Relaxed structures from a DFT study of F on O's site next to O on N's site in Si2N2O (Cmc21)

They can include metastable forms and reference structures, such as a clean host or a free molecule. Learned potentials proposed many of the starting structures, and made any amorphous part.

A periodic cell (FN63O32Si64, charge +2), relaxed in HSE06:
160
Lattice="-4.4433 -8.2584 -9.7141 4.4433 8.2584 -9.7141 13.33 2.7528 0" pbc="T T T"
N 6.394 2.084 -17.758
N 11.381 2.073 -17.755
N 1.931 -0.689 -17.748
O 8.886 1.144 -17.245
O 13.334 3.898 -17.227
Si 1.575 0.844 -17.017
Si 7.313 0.84 -17.007
Si 10.457 0.825 -17.005
Si 11.757 3.578 -16.998
O 2.44 -2.086 -15.345
N 1.988 0.657 -15.345
N 6.944 0.692 -15.33
N 10.841 0.677 -15.334
N 2.487 3.422 -15.334
N 6.395 3.441 -15.325
N 11.396 3.432 -15.323
O 0.01 -1.189 -14.812
O 8.896 -1.141 -14.788
O 4.455 1.595 -14.808
O 8.893 4.355 -14.807
Si 1.529 -0.771 -14.569
Si 7.333 -0.805 -14.59
Si 10.473 -0.828 -14.57
Si 2.892 1.937 -14.574
Si 6.026 1.938 -14.571
Si 11.742 1.92 -14.573
Si 7.322 4.682 -14.565
Si 10.464 4.678 -14.568
N 2.478 -3.423 -12.92
N 6.386 -3.449 -12.901
N 2.007 -0.669 -12.931
N 6.912 -0.661 -12.911
N 10.847 -0.679 -12.9
N 2.503 2.072 -12.905
N 6.392 2.079 -12.895
N 11.383 2.068 -12.903
N 6.94 4.828 -12.893
N 10.849 4.829 -12.899
N 15.274 7.571 -12.903
O 0.003 -4.35 -12.389
O 8.888 1.129 -12.39
O 4.442 3.901 -12.383
O 13.341 3.85 -12.409
O 8.887 6.652 -12.382
F 4.439 -1.65 -12.348
Si -1.575 -4.678 -12.143
Si 1.554 -4.707 -12.133
Si 2.724 -1.956 -12.114
Si 6.211 -1.964 -12.123
Si 10.464 0.823 -12.143
Si 1.581 0.857 -12.134
Si 7.318 0.855 -12.133
Si 2.872 3.588 -12.141
Si 6.013 3.591 -12.141
Si 11.756 3.578 -12.146
Si 7.317 6.337 -12.141
Si 10.458 6.336 -12.143
N -1.946 -4.824 -10.473
N 1.959 -4.823 -10.476
N 6.928 -4.834 -10.472
N 2.482 -2.069 -10.465
N 6.409 -2.072 -10.464
N 1.958 0.673 -10.476
N 6.937 0.681 -10.468
N 10.836 0.682 -10.473
N 2.487 3.427 -10.474
N 6.385 3.434 -10.464
N 11.387 3.438 -10.472
N 6.942 6.186 -10.46
N 10.827 6.189 -10.469
N 11.383 8.943 -10.473
N 15.274 8.932 -10.473
O 0.004 -6.646 -9.966
O 4.444 -3.863 -9.976
O -0.002 -1.147 -9.962
O 8.89 -1.148 -9.963
O 4.441 1.597 -9.956
O 4.436 7.109 -9.956
O 8.886 4.354 -9.937
O 13.323 7.106 -9.949
Si -1.567 -6.331 -9.722
Si 1.575 -6.337 -9.712
Si 2.872 -3.592 -9.697
Si 6.019 -3.596 -9.703
Si 1.554 -0.81 -9.69
Si 7.333 -0.81 -9.694
Si 10.465 -0.827 -9.717
Si 2.872 1.928 -9.709
Si 6.01 1.924 -9.714
Si 11.752 1.926 -9.716
Si 7.316 4.672 -9.721
Si 10.461 4.68 -9.717
Si 6.004 7.428 -9.728
Si 11.753 7.432 -9.718
Si 14.895 7.425 -9.714
Si 16.192 10.171 -9.712
N -1.937 -6.188 -8.047
N 2.493 -3.426 -8.04
N 6.395 -3.433 -8.041
N 1.948 -0.675 -8.034
N 6.936 -0.679 -8.037
N 10.833 -0.682 -8.045
N 2.489 2.072 -8.042
N 6.393 2.071 -8.042
N 11.376 2.074 -8.046
N 6.938 4.826 -8.026
N 10.824 4.833 -8.038
N 11.359 7.591 -8.047
N 15.277 7.578 -8.045
O 0 -4.353 -7.523
O 4.443 -1.607 -7.536
O 8.886 1.149 -7.528
O 4.438 3.905 -7.526
O 13.322 3.902 -7.515
Si 7.314 6.339 -7.351
O 8.874 6.665 -7.393
Si -1.57 -4.673 -7.291
Si 1.57 -4.67 -7.28
Si 2.873 -1.919 -7.276
Si 6.013 -1.925 -7.28
Si 1.566 0.834 -7.275
Si 7.318 0.828 -7.282
Si 10.458 0.825 -7.29
Si 2.861 3.581 -7.287
Si 5.999 3.567 -7.303
Si 11.75 3.579 -7.292
Si 10.477 6.34 -7.279
N 2.498 -2.069 -5.607
N 6.392 -2.072 -5.613
N 1.948 0.682 -5.608
N 6.94 0.686 -5.612
N 10.837 0.673 -5.619
N 2.495 3.433 -5.614
N 6.383 3.444 -5.621
N 11.352 3.423 -5.619
N 10.869 6.194 -5.611
O -0.002 -1.134 -5.102
O 8.884 -1.148 -5.103
O 4.441 1.617 -5.099
O 8.875 4.496 -5.107
Si 1.571 -0.827 -4.852
Si 7.315 -0.829 -4.856
Si 10.454 -0.832 -4.861
Si 2.864 1.925 -4.855
Si 6.007 1.91 -4.856
Si 11.755 1.913 -4.863
Si 7.309 4.62 -4.852
Si 10.487 4.691 -4.877
N 1.942 -0.681 -3.177
N 6.935 -0.677 -3.186
N 2.496 2.072 -3.182
N 6.407 2.08 -3.194
N 11.378 2.062 -3.19
O 8.888 1.154 -2.677
O 13.324 3.909 -2.664
Si 1.572 0.829 -2.427
Si 7.321 0.822 -2.428
Si 10.455 0.817 -2.43
Si 11.767 3.544 -2.423
N 1.946 0.68 -0.751

A periodic cell (FN63O32Si64), relaxed in HSE06:
160
Lattice="-4.4433 -8.2584 -9.7141 4.4433 8.2584 -9.7141 13.33 2.7528 0" pbc="T T T"
N 6.408 2.096 -17.779
N 11.384 2.079 -17.754
N 1.95 -0.689 -17.748
O 8.883 1.15 -17.211
O 13.342 3.894 -17.227
Si 1.584 0.818 -16.987
Si 7.303 0.838 -17.001
Si 10.461 0.841 -16.989
Si 11.769 3.579 -16.991
N 2.492 -2.1 -15.311
N 1.967 0.664 -15.317
N 6.902 0.68 -15.336
N 10.859 0.677 -15.323
N 2.483 3.435 -15.335
N 6.405 3.443 -15.349
N 11.4 3.419 -15.318
O 8.847 -1.112 -14.755
O 4.434 1.633 -14.803
O 8.897 4.36 -14.797
O 0.041 -1.143 -14.665
Si 7.258 -0.827 -14.56
Si 10.434 -0.82 -14.559
Si 2.859 1.936 -14.566
Si 6.008 1.944 -14.58
Si 7.321 4.683 -14.578
Si 10.475 4.666 -14.566
Si 1.636 -0.838 -14.508
Si 11.777 1.914 -14.543
O 2.446 -3.571 -12.988
N 6.364 -3.446 -12.9
N 2.165 -0.655 -12.885
N 6.774 -0.688 -12.91
N 10.827 -0.68 -12.893
N 2.462 2.114 -12.902
N 6.386 2.091 -12.911
N 11.316 2.068 -12.892
N 6.93 4.834 -12.908
N 10.867 4.821 -12.895
N 15.278 7.601 -12.904
O -0.003 -4.337 -12.399
O 8.827 1.055 -12.381
O 13.349 3.777 -12.432
O 4.437 3.911 -12.359
O 8.896 6.635 -12.388
Si 1.554 -4.7 -12.174
Si -1.579 -4.67 -12.144
Si 5.855 -1.968 -12.147
Si 1.604 0.831 -12.145
Si 7.236 0.805 -12.145
Si 10.413 0.816 -12.136
Si 2.858 3.606 -12.136
Si 6.014 3.591 -12.142
Si 11.765 3.556 -12.144
Si 7.32 6.334 -12.145
Si 10.47 6.324 -12.144
Si 3.469 -1.374 -11.926
F 4.248 0.001 -11.55
N -1.966 -4.821 -10.474
N 1.97 -4.779 -10.515
N 6.962 -4.815 -10.467
N 6.337 -2.072 -10.477
N 2.669 -1.97 -10.47
N 1.902 0.727 -10.45
N 6.89 0.683 -10.467
N 10.819 0.683 -10.468
N 6.413 3.438 -10.477
N 11.417 3.43 -10.465
N 2.459 3.462 -10.472
N 6.95 6.188 -10.47
N 10.842 6.186 -10.471
N 11.367 8.953 -10.48
N 15.271 8.961 -10.471
O 0.008 -6.598 -9.971
O 4.461 -3.947 -9.952
O 0.031 -1.198 -9.965
O 8.856 -1.141 -9.968
O 8.902 4.355 -9.955
O 4.451 7.109 -9.949
O 13.315 7.146 -9.945
Si 2.906 -3.531 -9.759
O 4.419 1.743 -9.834
Si -1.573 -6.325 -9.716
Si 1.585 -6.294 -9.735
Si 6.023 -3.589 -9.707
Si 1.598 -0.813 -9.723
Si 7.277 -0.827 -9.729
Si 10.432 -0.829 -9.718
Si 6.008 1.947 -9.702
Si 11.784 1.905 -9.721
Si 2.832 1.969 -9.692
Si 7.327 4.677 -9.715
Si 10.476 4.672 -9.719
Si 6.025 7.428 -9.71
Si 11.741 7.446 -9.714
Si 14.887 7.459 -9.709
Si 16.209 10.19 -9.712
N 2.477 -3.405 -8.086
N 11.39 2.061 -8.051
N -1.943 -6.194 -8.041
N 6.405 -3.435 -8.038
N 1.95 -0.659 -8.043
N 6.93 -0.683 -8.048
N 10.825 -0.689 -8.049
N 2.443 2.102 -8.026
N 6.412 2.077 -8.039
N 6.931 4.82 -8.043
N 10.834 4.823 -8.045
N 11.361 7.588 -8.043
N 15.274 7.598 -8.039
O -0.002 -4.355 -7.528
O 4.446 -1.615 -7.521
O 8.89 1.141 -7.52
O 4.429 3.897 -7.505
O 13.314 3.896 -7.516
O 8.876 6.64 -7.518
Si -1.575 -4.68 -7.29
Si 1.578 -4.656 -7.308
Si 2.867 -1.913 -7.3
Si 6.019 -1.929 -7.284
Si 1.556 0.837 -7.279
Si 7.316 0.822 -7.291
Si 10.463 0.822 -7.292
Si 2.85 3.596 -7.274
Si 6.004 3.574 -7.293
Si 11.746 3.572 -7.291
Si 7.305 6.321 -7.276
Si 10.452 6.33 -7.292
N 2.494 -2.069 -5.625
N 6.402 -2.085 -5.613
N 1.935 0.684 -5.608
N 6.925 0.666 -5.62
N 10.842 0.679 -5.621
N 2.46 3.439 -5.605
N 6.382 3.411 -5.626
N 11.361 3.423 -5.62
N 10.815 6.172 -5.619
O -0.001 -1.144 -5.09
O 8.888 -1.14 -5.098
O 4.423 1.61 -5.116
O 8.866 4.342 -5.043
Si 1.574 -0.829 -4.858
Si 7.315 -0.836 -4.859
Si 10.46 -0.822 -4.86
Si 2.852 1.93 -4.858
Si 5.997 1.904 -4.872
Si 11.755 1.922 -4.857
Si 7.291 4.643 -4.868
Si 10.448 4.663 -4.858
N 1.958 -0.677 -3.186
N 6.943 -0.689 -3.186
N 6.362 2.045 -3.195
N 2.499 2.075 -3.181
N 11.379 2.082 -3.186
O 8.877 1.161 -2.673
O 13.333 3.904 -2.675
Si 1.576 0.829 -2.427
Si 7.307 0.822 -2.436
Si 10.452 0.845 -2.43
Si 11.76 3.589 -2.429
N 1.96 0.678 -0.755

A periodic cell (FN63O32Si64, charge -2), relaxed in HSE06:
160
Lattice="-4.4433 -8.2584 -9.7141 4.4433 8.2584 -9.7141 13.33 2.7528 0" pbc="T T T"
N 1.967 -0.658 -17.807
N 6.381 2.067 -17.753
N 11.37 2.06 -17.778
O 8.874 1.131 -17.279
O 13.318 3.893 -17.325
Si 1.574 0.86 -17.087
Si 7.305 0.823 -17.004
Si 10.448 0.81 -17.03
Si 11.758 3.572 -17.021
N 1.966 0.746 -15.47
N 10.785 0.687 -15.353
N 11.343 3.454 -15.364
N 2.437 -1.959 -15.302
N 6.956 0.675 -15.324
N 2.501 3.438 -15.343
N 6.401 3.419 -15.312
O -0.076 -1.114 -15.017
O 4.456 1.607 -14.888
O 8.893 -1.175 -14.825
O 8.884 4.374 -14.764
Si 7.329 -0.835 -14.57
Si 10.46 -0.821 -14.591
Si 1.447 -0.638 -14.555
Si 2.866 1.897 -14.592
Si 6.008 1.91 -14.57
Si 11.721 1.943 -14.616
Si 7.304 4.667 -14.551
Si 10.465 4.69 -14.558
N 11.336 2.111 -12.953
N 6.441 -3.454 -12.899
N 6.991 -0.694 -12.89
N 10.843 -0.655 -12.922
N 2.53 1.877 -12.93
N 6.381 2.052 -12.895
N 6.895 4.807 -12.886
N 10.871 4.836 -12.896
N 15.27 7.493 -12.905
N 2.45 -3.264 -12.841
O 13.388 3.925 -12.464
O 0.011 -4.37 -12.375
O 4.394 3.822 -12.369
O 8.887 6.615 -12.398
O 4.538 -1.66 -12.343
Si 1.564 0.268 -12.343
O 8.884 1.156 -12.346
Si -1.565 -4.649 -12.162
Si 10.474 0.863 -12.16
Si 2.811 3.395 -12.179
Si 11.859 3.587 -12.17
Si 1.607 -4.574 -12.122
Si 6.087 -1.95 -12.128
Si 7.313 0.824 -12.127
Si 5.969 3.556 -12.131
Si 7.313 6.311 -12.149
Si 10.47 6.33 -12.149
Si 2.928 -1.689 -12.012
F 0.537 -1.123 -11.903
N 6.952 -4.851 -10.478
N -1.96 -4.799 -10.5
N 6.46 -2.099 -10.458
N 1.83 0.607 -10.46
N 6.904 0.68 -10.457
N 10.862 0.702 -10.49
N 2.439 3.359 -10.497
N 6.371 3.429 -10.456
N 11.443 3.427 -10.476
N 6.952 6.175 -10.479
N 10.829 6.189 -10.473
N 15.31 8.894 -10.484
N 11.375 8.953 -10.47
N 1.968 -4.798 -10.448
N 2.578 -2.069 -10.332
O 0.005 -6.62 -9.982
O 4.459 7.106 -9.977
O 13.316 7.131 -9.951
O 4.478 -3.946 -9.923
O 8.896 -1.095 -9.932
O 4.393 1.588 -9.934
O 8.896 4.341 -9.943
Si -1.57 -6.303 -9.756
Si 2.768 1.825 -9.76
Si 1.577 -6.307 -9.72
Si 2.912 -3.579 -9.667
Si 6.043 -3.598 -9.713
Si 1.543 -0.863 -9.656
Si 7.316 -0.816 -9.696
Si 10.477 -0.794 -9.725
Si 5.957 1.922 -9.697
Si 11.773 1.922 -9.671
Si 7.317 4.67 -9.702
Si 10.484 4.659 -9.728
Si 6.034 7.43 -9.743
Si 11.745 7.438 -9.718
Si 14.907 7.382 -9.741
Si 16.211 10.154 -9.729
O -0.026 -1.285 -9.546
N -1.965 -6.136 -8.108
N 10.853 -0.651 -8.051
N 2.459 2.057 -8.053
N 15.277 7.56 -8.066
N 2.535 -3.465 -7.987
N 6.406 -3.429 -8.045
N 1.977 -0.682 -7.976
N 6.916 -0.67 -8.03
N 6.373 2.093 -8.025
N 11.264 2.12 -8.031
N 10.839 4.843 -8.048
N 6.927 4.854 -8.031
N 11.36 7.581 -8.046
O 0.01 -4.358 -7.52
O 4.451 -1.624 -7.492
O 8.854 1.122 -7.504
O 4.435 3.894 -7.526
O 13.305 3.865 -7.455
O 8.873 6.657 -7.498
Si -1.569 -4.663 -7.295
Si 1.578 -4.686 -7.267
Si 2.876 -1.933 -7.26
Si 6.02 -1.933 -7.277
Si 1.565 0.816 -7.268
Si 7.279 0.841 -7.271
Si 10.432 0.836 -7.274
Si 2.862 3.557 -7.312
Si 6.012 3.614 -7.261
Si 11.72 3.586 -7.267
Si 10.444 6.338 -7.282
Si 7.285 6.377 -7.251
N 2.49 -2.082 -5.586
N 6.392 -2.056 -5.604
N 1.967 0.69 -5.592
N 6.921 0.717 -5.595
N 10.83 0.671 -5.607
N 2.497 3.439 -5.629
N 11.319 3.427 -5.599
N 6.391 3.511 -5.583
N 10.841 6.186 -5.611
O -0.005 -1.112 -5.103
O 8.871 -1.12 -5.111
O 4.465 1.651 -5.055
O 8.841 4.451 -5.038
Si 10.457 -0.853 -4.862
Si 1.576 -0.822 -4.856
Si 7.301 -0.8 -4.851
Si 2.882 1.943 -4.857
Si 11.743 1.921 -4.861
Si 6.04 1.997 -4.83
Si 10.428 4.691 -4.837
Si 7.261 4.823 -4.794
N 1.963 -0.686 -3.185
N 6.91 -0.644 -3.183
N 11.39 2.028 -3.183
N 2.488 2.093 -3.191
N 6.456 2.154 -3.168
O 8.91 1.106 -2.657
O 13.341 3.865 -2.68
Si 1.588 0.829 -2.446
Si 10.484 0.754 -2.439
Si 7.323 0.86 -2.425
Si 11.77 3.541 -2.435
N 1.967 0.686 -0.781

A periodic cell (FN63O32Si64, charge +2), relaxed in DD-r2SCAN (31.1% exact exchange):
160
Lattice="-4.4162 -8.2106 -9.6588 4.4162 8.2106 -9.6588 13.2486 2.7369 0" pbc="T T T"
N 6.35 2.07 -17.655
N 11.317 2.058 -17.652
N 1.915 -0.688 -17.644
O 8.832 1.139 -17.149
O 13.253 3.877 -17.131
Si 1.565 0.839 -16.919
Si 7.27 0.836 -16.909
Si 10.393 0.821 -16.907
Si 11.687 3.558 -16.9
O 2.427 -2.073 -15.256
N 1.973 0.653 -15.255
N 6.907 0.69 -15.241
N 10.771 0.674 -15.244
N 2.476 3.403 -15.245
N 6.351 3.423 -15.235
N 11.333 3.413 -15.233
O 0.011 -1.185 -14.726
O 8.842 -1.135 -14.703
O 4.428 1.583 -14.726
O 8.84 4.327 -14.724
Si 1.521 -0.77 -14.485
Si 7.289 -0.802 -14.505
Si 10.408 -0.824 -14.486
Si 2.875 1.924 -14.491
Si 5.989 1.926 -14.488
Si 11.672 1.907 -14.489
Si 10.4 4.65 -14.484
Si 7.279 4.654 -14.481
N 1.997 -0.668 -12.856
N 2.47 -3.404 -12.845
N 6.339 -3.431 -12.825
N 6.869 -0.66 -12.835
N 10.777 -0.677 -12.825
N 2.492 2.058 -12.83
N 6.348 2.065 -12.82
N 11.317 2.053 -12.827
N 6.903 4.797 -12.817
N 10.78 4.798 -12.823
N 15.176 7.525 -12.828
O 0.004 -4.323 -12.322
F 4.414 -1.646 -12.278
O 8.833 1.12 -12.323
O 13.262 3.825 -12.343
O 4.415 3.88 -12.315
O 8.833 6.615 -12.315
Si -1.564 -4.651 -12.074
Si 1.545 -4.678 -12.064
Si 6.164 -1.953 -12.053
Si 7.273 0.849 -12.064
Si 10.399 0.818 -12.073
Si 1.573 0.85 -12.065
Si 2.855 3.568 -12.072
Si 5.976 3.57 -12.071
Si 11.686 3.557 -12.076
Si 7.273 6.301 -12.071
Si 10.394 6.299 -12.074
Si 2.714 -1.945 -12.044
N -1.929 -4.794 -10.411
N 1.942 -4.793 -10.414
N 6.892 -4.804 -10.41
N 2.475 -2.055 -10.403
N 6.362 -2.058 -10.403
N 1.941 0.67 -10.414
N 6.899 0.678 -10.407
N 10.763 0.679 -10.411
N 2.477 3.408 -10.412
N 6.341 3.416 -10.402
N 11.324 3.42 -10.41
N 6.906 6.152 -10.398
N 10.756 6.155 -10.407
N 11.319 8.893 -10.411
N 15.176 8.881 -10.411
O 0.005 -6.61 -9.912
O 4.417 -3.844 -9.921
O -0.001 -1.145 -9.909
O 8.835 -1.145 -9.91
O 4.414 1.585 -9.902
O 8.832 4.325 -9.883
O 4.409 7.065 -9.902
O 13.241 7.062 -9.894
Si -1.557 -6.296 -9.666
Si 1.565 -6.301 -9.656
Si 10.4 -0.824 -9.661
Si 2.855 1.916 -9.653
Si 5.972 1.911 -9.658
Si 11.681 1.913 -9.661
Si 7.272 4.643 -9.665
Si 10.397 4.652 -9.661
Si 5.967 7.384 -9.672
Si 11.681 7.388 -9.662
Si 14.803 7.38 -9.659
Si 16.094 10.111 -9.656
Si 2.856 -3.572 -9.64
Si 5.982 -3.576 -9.647
Si 1.545 -0.808 -9.635
Si 7.288 -0.807 -9.639
N -1.92 -6.155 -7.999
N 2.482 -3.408 -7.992
N 6.352 -3.416 -7.993
N 1.931 -0.673 -7.986
N 6.899 -0.678 -7.989
N 10.762 -0.681 -7.998
N 2.478 2.058 -7.994
N 6.348 2.056 -7.994
N 11.312 2.059 -7.998
N 6.902 4.796 -7.977
N 10.752 4.803 -7.99
N 11.294 7.545 -7.999
N 15.179 7.531 -7.997
O 0 -4.325 -7.483
O 4.417 -1.597 -7.496
O 8.832 1.145 -7.488
O 4.411 3.884 -7.487
O 13.24 3.881 -7.475
Si 5.962 3.546 -7.261
Si 11.678 3.559 -7.25
Si 7.269 6.302 -7.306
O 8.819 6.629 -7.348
Si -1.56 -4.646 -7.249
Si 1.559 -4.643 -7.238
Si 2.856 -1.907 -7.234
Si 5.975 -1.913 -7.238
Si 1.556 0.83 -7.233
Si 7.275 0.823 -7.24
Si 10.394 0.82 -7.248
Si 2.844 3.56 -7.245
Si 10.412 6.304 -7.236
N 2.488 -2.055 -5.573
N 6.348 -2.059 -5.579
N 1.931 0.679 -5.574
N 6.902 0.684 -5.578
N 10.766 0.669 -5.585
N 2.485 3.414 -5.58
N 6.339 3.426 -5.587
N 11.286 3.405 -5.585
N 10.8 6.159 -5.577
O -0.002 -1.129 -5.077
O 8.83 -1.144 -5.077
O 4.414 1.606 -5.073
O 8.82 4.473 -5.085
Si 1.561 -0.824 -4.824
Si 7.271 -0.826 -4.828
Si 10.39 -0.829 -4.833
Si 2.848 1.913 -4.827
Si 5.97 1.898 -4.829
Si 11.684 1.9 -4.835
Si 7.263 4.594 -4.825
Si 10.422 4.664 -4.849
N 1.925 -0.679 -3.157
N 6.898 -0.675 -3.166
N 11.314 2.047 -3.17
N 2.486 2.058 -3.161
N 6.363 2.066 -3.174
O 8.834 1.148 -2.665
O 13.242 3.889 -2.653
Si 1.561 0.825 -2.413
Si 7.278 0.818 -2.414
Si 10.39 0.813 -2.416
Si 11.695 3.525 -2.409
N 1.929 0.678 -0.744

A periodic cell (FN63O32Si64), relaxed in DD-r2SCAN (31.1% exact exchange):
160
Lattice="-4.4162 -8.2106 -9.6588 4.4162 8.2106 -9.6588 13.2486 2.7369 0" pbc="T T T"
N 6.363 2.081 -17.676
N 11.319 2.063 -17.652
N 1.932 -0.689 -17.646
O 8.827 1.145 -17.116
O 13.26 3.872 -17.133
Si 1.572 0.812 -16.89
Si 7.258 0.833 -16.905
Si 10.395 0.836 -16.892
Si 11.698 3.558 -16.894
N 6.36 3.424 -15.261
N 2.481 -2.088 -15.223
N 1.948 0.66 -15.228
N 6.863 0.676 -15.247
N 10.787 0.673 -15.234
N 2.472 3.416 -15.246
N 11.336 3.399 -15.229
O 8.791 -1.109 -14.673
O 4.405 1.619 -14.72
O 8.843 4.331 -14.715
O 0.04 -1.141 -14.579
Si 7.211 -0.824 -14.477
Si 10.368 -0.818 -14.476
Si 2.84 1.922 -14.483
Si 5.969 1.931 -14.497
Si 11.704 1.9 -14.459
Si 10.41 4.637 -14.483
Si 7.276 4.654 -14.495
Si 1.626 -0.836 -14.425
O 2.433 -3.555 -12.914
N 6.32 -3.431 -12.826
N 2.153 -0.653 -12.811
N 6.731 -0.687 -12.836
N 10.754 -0.68 -12.818
N 2.45 2.099 -12.827
N 6.34 2.076 -12.836
N 11.247 2.053 -12.818
N 6.891 4.802 -12.833
N 10.796 4.79 -12.82
N 15.177 7.554 -12.828
O 13.267 3.749 -12.367
O -0.004 -4.31 -12.331
O 8.768 1.045 -12.313
O 4.408 3.89 -12.291
O 8.841 6.596 -12.322
Si 1.543 -4.671 -12.104
Si -1.569 -4.644 -12.074
Si 5.817 -1.96 -12.079
Si 1.593 0.825 -12.077
Si 7.188 0.798 -12.076
Si 10.345 0.81 -12.067
Si 11.693 3.533 -12.076
Si 2.84 3.585 -12.066
Si 5.974 3.57 -12.073
Si 7.275 6.296 -12.076
Si 10.405 6.287 -12.075
Si 3.451 -1.361 -11.857
F 4.22 0.007 -11.484
N 1.952 -4.751 -10.454
N -1.951 -4.793 -10.413
N 6.924 -4.787 -10.406
N 6.29 -2.061 -10.415
N 2.659 -1.958 -10.41
N 1.886 0.722 -10.39
N 6.848 0.678 -10.407
N 10.746 0.679 -10.407
N 2.447 3.443 -10.411
N 6.368 3.419 -10.416
N 11.353 3.41 -10.404
N 6.913 6.152 -10.409
N 10.769 6.151 -10.41
N 11.301 8.902 -10.419
N 15.171 8.911 -10.41
O 0.007 -6.562 -9.918
O 4.434 -3.93 -9.896
O 0.031 -1.196 -9.912
O 8.8 -1.137 -9.916
O 8.847 4.326 -9.902
O 4.423 7.063 -9.896
O 13.232 7.102 -9.892
O 4.389 1.729 -9.78
Si -1.563 -6.291 -9.66
Si 1.573 -6.259 -9.68
Si 5.985 -3.571 -9.652
Si 2.889 -3.513 -9.704
Si 1.587 -0.811 -9.668
Si 7.23 -0.826 -9.674
Si 10.366 -0.826 -9.663
Si 11.712 1.891 -9.667
Si 7.283 4.648 -9.66
Si 10.411 4.642 -9.664
Si 5.987 7.382 -9.655
Si 11.668 7.402 -9.659
Si 14.794 7.414 -9.654
Si 16.111 10.129 -9.657
Si 5.968 1.933 -9.647
Si 2.813 1.956 -9.637
N -1.926 -6.162 -7.993
N 2.466 -3.388 -8.039
N 6.361 -3.419 -7.99
N 1.933 -0.659 -7.996
N 6.892 -0.683 -8.001
N 10.752 -0.689 -8.002
N 11.325 2.045 -8.004
N 2.431 2.087 -7.979
N 6.366 2.062 -7.992
N 6.893 4.788 -7.996
N 10.762 4.791 -7.999
N 11.296 7.541 -7.996
N 15.174 7.551 -7.992
O -0.004 -4.329 -7.489
O 4.419 -1.605 -7.482
O 8.834 1.135 -7.48
O 4.401 3.874 -7.466
O 13.231 3.873 -7.477
O 8.821 6.602 -7.48
Si 1.567 -4.629 -7.267
Si 2.85 -1.903 -7.258
Si 10.397 0.816 -7.251
Si 5.966 3.552 -7.251
Si 10.386 6.292 -7.251
Si -1.566 -4.654 -7.249
Si 5.981 -1.918 -7.242
Si 1.544 0.831 -7.238
Si 7.271 0.817 -7.249
Si 11.674 3.55 -7.25
Si 2.831 3.574 -7.232
Si 7.26 6.283 -7.235
N 2.484 -2.057 -5.591
N 6.357 -2.072 -5.58
N 1.917 0.68 -5.575
N 6.887 0.663 -5.587
N 10.769 0.675 -5.587
N 2.448 3.419 -5.572
N 6.336 3.393 -5.592
N 11.297 3.403 -5.588
N 10.743 6.135 -5.586
O -0.001 -1.143 -5.064
O 8.832 -1.137 -5.073
O 4.394 1.597 -5.09
O 8.811 4.311 -5.018
Si 1.563 -0.826 -4.83
Si 7.27 -0.832 -4.832
Si 10.394 -0.82 -4.832
Si 2.835 1.917 -4.83
Si 5.958 1.892 -4.844
Si 11.684 1.908 -4.83
Si 7.247 4.615 -4.84
Si 10.383 4.632 -4.832
N 1.941 -0.677 -3.166
N 6.905 -0.687 -3.167
N 6.317 2.032 -3.175
N 2.489 2.06 -3.161
N 11.314 2.066 -3.167
O 8.821 1.156 -2.661
O 13.251 3.882 -2.664
Si 1.566 0.824 -2.414
Si 7.262 0.818 -2.422
Si 10.386 0.84 -2.416
Si 11.689 3.567 -2.415
N 1.942 0.675 -0.749
